Relaxed crystal structures

LiRu2Os3B9 (P-62m), relaxed in r2SCAN:
{"group": "P-62m", "cell": {"a": 5.056, "c": 13.062}, "sites": [["Li", "2e", 0, 0, 0.1047], ["Ru", "4h", "1/3", "2/3", 0.1136], ["Os", "6i", 0.3341, 0, 0.3906], ["B", "3f", 0.5385, 0, 0], ["B", "6i", 0.3276, 0, 0.2247], ["B", "2e", 0, 0, 0.2754], ["B", "4h", "1/3", "2/3", 0.2808], ["B", "1b", 0, 0, 0.5], ["B", "2d", "1/3", "2/3", 0.5]]}

TiRe3Ru2B9 (P-62m), relaxed in r2SCAN:
{"group": "P-62m", "cell": {"a": 5.033, "c": 13.235}, "sites": [["Ti", "2e", 0, 0, 0.104], ["Ru", "4h", "1/3", "2/3", 0.1115], ["Re", "6i", 0.333, 0, 0.3898], ["B", "3f", 0.3615, 0, 0], ["B", "6i", 0.3346, 0, 0.2243], ["B", "2e", 0, 0, 0.2724], ["B", "4h", "1/3", "2/3", 0.2781], ["B", "1b", 0, 0, 0.5], ["B", "2d", "1/3", "2/3", 0.5]]}

TiTa3W9Ru2 (I4mm), relaxed in r2SCAN:
{"group": "I4mm", "cell": {"a": 3.168, "c": 47.692}, "sites": [["Ti", "2a", 0, 0, 0], ["Ru", "2a", 0, 0, 0.5319], ["Ta", "2a", 0, 0, 0.065], ["W", "2a", 0, 0, 0.5996], ["W", "2a", 0, 0, 0.1321], ["W", "2a", 0, 0, 0.6661], ["W", "2a", 0, 0, 0.1985], ["Ta", "2a", 0, 0, 0.7335], ["W", "2a", 0, 0, 0.268], ["W", "2a", 0, 0, 0.8011], ["W", "2a", 0, 0, 0.3343], ["W", "2a", 0, 0, 0.8678], ["W", "2a", 0, 0, 0.4005], ["Ta", "2a", 0, 0, 0.9351], ["Ru", "2a", 0, 0, 0.4683]]}

WRe9Ru2Os3 (P-62m), relaxed in r2SCAN:
{"group": "P-62m", "cell": {"a": 4.774, "c": 22.005}, "sites": [["Re", "1a", 0, 0, 0], ["Os", "2c", "1/3", "2/3", 0], ["Re", "6i", 0.3339, 0, 0.0997], ["Re", "2e", 0, 0, 0.2012], ["Os", "4h", "1/3", "2/3", 0.1983], ["Re", "6i", 0.3386, 0, 0.2992], ["W", "2e", 0, 0, 0.3963], ["Ru", "4h", "1/3", "2/3", 0.4012], ["Re", "3g", 0.3326, 0, 0.5]]}

Ta9WRe3Ru2 (I4mm), relaxed in r2SCAN:
{"group": "I4mm", "cell": {"a": 3.19, "c": 48.642}, "sites": [["Ta", "2a", 0, 0, 0], ["Ru", "2a", 0, 0, 0.5332], ["Ta", "2a", 0, 0, 0.0655], ["Re", "2a", 0, 0, 0.5979], ["Ta", "2a", 0, 0, 0.1305], ["Ta", "2a", 0, 0, 0.6668], ["Re", "2a", 0, 0, 0.1995], ["Ta", "2a", 0, 0, 0.7316], ["Ru", "2a", 0, 0, 0.2643], ["Ta", "2a", 0, 0, 0.7971], ["Ta", "2a", 0, 0, 0.333], ["Re", "2a", 0, 0, 0.8649], ["Ta", "2a", 0, 0, 0.3983], ["W", "2a", 0, 0, 0.932], ["Ta", "2a", 0, 0, 0.4646]]}

Re3Ru2OsB9 (P63mc), relaxed in r2SCAN:
{"group": "P6_3mc", "cell": {"a": 2.893, "c": 39.386}, "sites": [["Re", "2b", "1/3", "2/3", 0], ["B", "2b", "1/3", "2/3", 0.5387], ["B", "2b", "1/3", "2/3", 0.0565], ["Re", "2b", "1/3", "2/3", 0.5951], ["B", "2b", "1/3", "2/3", 0.1332], ["B", "2b", "1/3", "2/3", 0.6516], ["Re", "2b", "1/3", "2/3", 0.1895], ["B", "2b", "1/3", "2/3", 0.7272], ["Os", "2b", "1/3", "2/3", 0.2633], ["B", "2b", "1/3", "2/3", 0.7995], ["Ru", "2b", "1/3", "2/3", 0.3354], ["B", "2b", "1/3", "2/3", 0.8708], ["Ru", "2b", "1/3", "2/3", 0.407], ["B", "2b", "1/3", "2/3", 0.9441], ["B", "2b", "1/3", "2/3", 0.4628]]}

WRe3Ru2B9 (P63mc), relaxed in r2SCAN:
{"group": "P6_3mc", "cell": {"a": 2.894, "c": 39.842}, "sites": [["W", "2b", "1/3", "2/3", 0], ["B", "2b", "1/3", "2/3", 0.5403], ["B", "2b", "1/3", "2/3", 0.0569], ["Re", "2b", "1/3", "2/3", 0.5958], ["B", "2b", "1/3", "2/3", 0.1335], ["B", "2b", "1/3", "2/3", 0.6517], ["Re", "2b", "1/3", "2/3", 0.1892], ["B", "2b", "1/3", "2/3", 0.7266], ["Ru", "2b", "1/3", "2/3", 0.2616], ["B", "2b", "1/3", "2/3", 0.7969], ["Ru", "2b", "1/3", "2/3", 0.3324], ["B", "2b", "1/3", "2/3", 0.8673], ["Re", "2b", "1/3", "2/3", 0.4046], ["B", "2b", "1/3", "2/3", 0.9429], ["B", "2b", "1/3", "2/3", 0.4596]]}

Re3Ru2OsB9 (P-62m), relaxed in r2SCAN:
{"group": "P-62m", "cell": {"a": 5.026, "c": 13.079}, "sites": [["Os", "2e", 0, 0, 0.1084], ["Ru", "4h", "1/3", "2/3", 0.108], ["Re", "6i", 0.3337, 0, 0.3879], ["B", "3f", 0.3334, 0, 0], ["B", "6i", 0.3329, 0, 0.2201], ["B", "2e", 0, 0, 0.277], ["B", "4h", "1/3", "2/3", 0.2762], ["B", "1b", 0, 0, 0.5], ["B", "2d", "1/3", "2/3", 0.5]]}

Re3Ru2OsB9 (P3m1), relaxed in r2SCAN:
{"group": "P3m1", "cell": {"a": 2.891, "c": 39.415}, "sites": [["Re", "1b", "1/3", "2/3", 0], ["B", "1c", "2/3", "1/3", 0.0387], ["B", "1b", "1/3", "2/3", 0.0567], ["Re", "1c", "2/3", "1/3", 0.0949], ["B", "1b", "1/3", "2/3", 0.1331], ["B", "1c", "2/3", "1/3", 0.1513], ["Re", "1b", "1/3", "2/3", 0.1896], ["B", "1c", "2/3", "1/3", 0.2279], ["B", "1b", "1/3", "2/3", 0.2461], ["Re", "1c", "2/3", "1/3", 0.2843], ["B", "1b", "1/3", "2/3", 0.3226], ["B", "1c", "2/3", "1/3", 0.3406], ["Re", "1b", "1/3", "2/3", 0.3792], ["B", "1c", "2/3", "1/3", 0.4173], ["B", "1b", "1/3", "2/3", 0.4356], ["Re", "1c", "2/3", "1/3", 0.4735], ["B", "1b", "1/3", "2/3", 0.5113], ["Os", "1c", "2/3", "1/3", 0.5473], ["B", "1b", "1/3", "2/3", 0.5836], ["Ru", "1c", "2/3", "1/3", 0.6195], ["B", "1b", "1/3", "2/3", 0.6553], ["Ru", "1c", "2/3", "1/3", 0.691], ["B", "1b", "1/3", "2/3", 0.7269], ["Os", "1c", "2/3", "1/3", 0.7633], ["B", "1b", "1/3", "2/3", 0.7997], ["Ru", "1c", "2/3", "1/3", 0.8355], ["B", "1b", "1/3", "2/3", 0.8711], ["Ru", "1c", "2/3", "1/3", 0.9071], ["B", "1b", "1/3", "2/3", 0.944], ["B", "1c", "2/3", "1/3", 0.9628]]}

Re3TcRu2B9 (P3m1), relaxed in r2SCAN:
{"group": "P3m1", "cell": {"a": 2.887, "c": 39.567}, "sites": [["Re", "1b", "1/3", "2/3", 0], ["B", "1c", "2/3", "1/3", 0.0385], ["B", "1b", "1/3", "2/3", 0.0564], ["Re", "1c", "2/3", "1/3", 0.0946], ["B", "1b", "1/3", "2/3", 0.1327], ["B", "1c", "2/3", "1/3", 0.1508], ["Re", "1b", "1/3", "2/3", 0.189], ["B", "1c", "2/3", "1/3", 0.2272], ["B", "1b", "1/3", "2/3", 0.2453], ["Re", "1c", "2/3", "1/3", 0.2834], ["B", "1b", "1/3", "2/3", 0.3215], ["B", "1c", "2/3", "1/3", 0.3395], ["Re", "1b", "1/3", "2/3", 0.3779], ["B", "1c", "2/3", "1/3", 0.416], ["B", "1b", "1/3", "2/3", 0.4343], ["Re", "1c", "2/3", "1/3", 0.4719], ["B", "1b", "1/3", "2/3", 0.5097], ["Ru", "1c", "2/3", "1/3", 0.545], ["B", "1b", "1/3", "2/3", 0.5809], ["Ru", "1c", "2/3", "1/3", 0.6165], ["B", "1b", "1/3", "2/3", 0.6524], ["Tc", "1c", "2/3", "1/3", 0.6892], ["B", "1b", "1/3", "2/3", 0.726], ["Ru", "1c", "2/3", "1/3", 0.7619], ["B", "1b", "1/3", "2/3", 0.7977], ["Ru", "1c", "2/3", "1/3", 0.8335], ["B", "1b", "1/3", "2/3", 0.869], ["Tc", "1c", "2/3", "1/3", 0.9064], ["B", "1b", "1/3", "2/3", 0.9437], ["B", "1c", "2/3", "1/3", 0.962]]}

Re3Ru2OsB9 (P3m1), relaxed in r2SCAN:
{"group": "P3m1", "cell": {"a": 2.89, "c": 78.869}, "sites": [["Re", "1b", "1/3", "2/3", 0], ["B", "1c", "2/3", "1/3", 0.0193], ["B", "1b", "1/3", "2/3", 0.0283], ["Re", "1c", "2/3", "1/3", 0.0475], ["B", "1b", "1/3", "2/3", 0.0665], ["B", "1c", "2/3", "1/3", 0.0756], ["Re", "1b", "1/3", "2/3", 0.0948], ["B", "1c", "2/3", "1/3", 0.1139], ["B", "1b", "1/3", "2/3", 0.123], ["Re", "1c", "2/3", "1/3", 0.1421], ["B", "1b", "1/3", "2/3", 0.1612], ["B", "1c", "2/3", "1/3", 0.1703], ["Re", "1b", "1/3", "2/3", 0.1894], ["B", "1c", "2/3", "1/3", 0.2086], ["B", "1b", "1/3", "2/3", 0.2177], ["Re", "1c", "2/3", "1/3", 0.2368], ["B", "1b", "1/3", "2/3", 0.2559], ["B", "1c", "2/3", "1/3", 0.265], ["Re", "1b", "1/3", "2/3", 0.2841], ["B", "1c", "2/3", "1/3", 0.3033], ["B", "1b", "1/3", "2/3", 0.3123], ["Re", "1c", "2/3", "1/3", 0.3315], ["B", "1b", "1/3", "2/3", 0.3506], ["B", "1c", "2/3", "1/3", 0.3597], ["Re", "1b", "1/3", "2/3", 0.3788], ["B", "1c", "2/3", "1/3", 0.398], ["B", "1b", "1/3", "2/3", 0.407], ["Re", "1c", "2/3", "1/3", 0.4262], ["B", "1b", "1/3", "2/3", 0.4453], ["B", "1c", "2/3", "1/3", 0.4543], ["Re", "1b", "1/3", "2/3", 0.4736], ["B", "1c", "2/3", "1/3", 0.4926], ["B", "1b", "1/3", "2/3", 0.5018], ["Re", "1c", "2/3", "1/3", 0.5207], ["B", "1b", "1/3", "2/3", 0.5396], ["Os", "1c", "2/3", "1/3", 0.5576], ["B", "1b", "1/3", "2/3", 0.5757], ["Ru", "1c", "2/3", "1/3", 0.5937], ["B", "1b", "1/3", "2/3", 0.6116], ["Ru", "1c", "2/3", "1/3", 0.6294], ["B", "1b", "1/3", "2/3", 0.6473], ["Os", "1c", "2/3", "1/3", 0.6656], ["B", "1b", "1/3", "2/3", 0.6838], ["Ru", "1c", "2/3", "1/3", 0.7017], ["B", "1b", "1/3", "2/3", 0.7196], ["Ru", "1c", "2/3", "1/3", 0.7375], ["B", "1b", "1/3", "2/3", 0.7554], ["Os", "1c", "2/3", "1/3", 0.7736], ["B", "1b", "1/3", "2/3", 0.7918], ["Ru", "1c", "2/3", "1/3", 0.8098], ["B", "1b", "1/3", "2/3", 0.8277], ["Ru", "1c", "2/3", "1/3", 0.8456], ["B", "1b", "1/3", "2/3", 0.8635], ["Os", "1c", "2/3", "1/3", 0.8817], ["B", "1b", "1/3", "2/3", 0.8999], ["Ru", "1c", "2/3", "1/3", 0.9178], ["B", "1b", "1/3", "2/3", 0.9356], ["Ru", "1c", "2/3", "1/3", 0.9536], ["B", "1b", "1/3", "2/3", 0.972], ["B", "1c", "2/3", "1/3", 0.9814]]}

Re3Ru2OsB9 (R3m), relaxed in r2SCAN:
{"group": "R3m", "cell": {"a": 2.904, "c": 58.651}, "sites": [["Re", "3a", 0, 0, 0], ["B", "3a", 0, 0, 0.6927], ["B", "3a", 0, 0, 0.0382], ["Re", "3a", 0, 0, 0.7304], ["B", "3a", 0, 0, 0.0896], ["B", "3a", 0, 0, 0.7682], ["Re", "3a", 0, 0, 0.1269], ["B", "3a", 0, 0, 0.8182], ["Os", "3a", 0, 0, 0.5085], ["B", "3a", 0, 0, 0.8659], ["Ru", "3a", 0, 0, 0.5566], ["B", "3a", 0, 0, 0.9134], ["Ru", "3a", 0, 0, 0.6044], ["B", "3a", 0, 0, 0.9623], ["B", "3a", 0, 0, 0.6418]]}
